Relaxed structures: F-43m InAs(110) on Pnma LaYO3(001)

2 cells of InAs(110) on 1 of LaYO3(001), with [001] along [100]; the film is strained by −0.2% and −1.4% in the plane and +0.6% along its normal. The learned potential PET-MAD placed the film on the substrate, for up to three pairs of terminations. DFT then relaxed up to 6 Å on each side of the interface, with the rest of the substrate held and the rest of the film rigid, and the same atoms of each slab alone.

The strained slab of F-43m InAs(110) alone (22 As and 22 In atoms), relaxed in r2SCAN+rVV10:
44
Lattice="6.0746 0 0 0 8.4871 0 0 0 35.84" pbc="T T F"
As 0.595 2.138 6.849
As 0.593 6.38 6.848
In 5.361 0.016 7.59
In 5.359 4.26 7.59
In 1.871 2.137 9.177
In 1.872 6.381 9.177
As 3.413 0.016 9.302
As 3.41 4.258 9.301
As 0.416 2.134 11.405
As 0.416 6.377 11.404
In 4.941 0.013 11.464
In 4.94 4.255 11.463
As 3.42 0.007 13.591
In 1.882 2.129 13.592
As 3.42 4.251 13.591
In 1.882 6.372 13.592
In 4.919 0.007 15.756
As 0.383 2.129 15.756
In 4.919 4.25 15.756
As 0.383 6.372 15.756
As 3.42 0.007 17.92
In 1.882 2.129 17.92
As 3.42 4.251 17.92
In 1.882 6.372 17.92
In 4.919 0.007 20.084
As 0.383 2.129 20.084
In 4.919 4.25 20.084
As 0.383 6.372 20.084
As 3.42 0.007 22.249
In 1.882 2.129 22.249
As 3.42 4.251 22.249
In 1.882 6.372 22.249
In 4.941 0.012 24.377
As 0.416 2.134 24.436
In 4.941 4.255 24.377
As 0.416 6.377 24.436
As 3.412 0.016 26.537
As 3.412 4.259 26.537
In 1.872 2.138 26.664
In 1.872 6.381 26.664
In 5.361 0.016 28.249
In 5.361 4.259 28.249
As 0.593 2.137 28.991
As 0.593 6.38 28.991
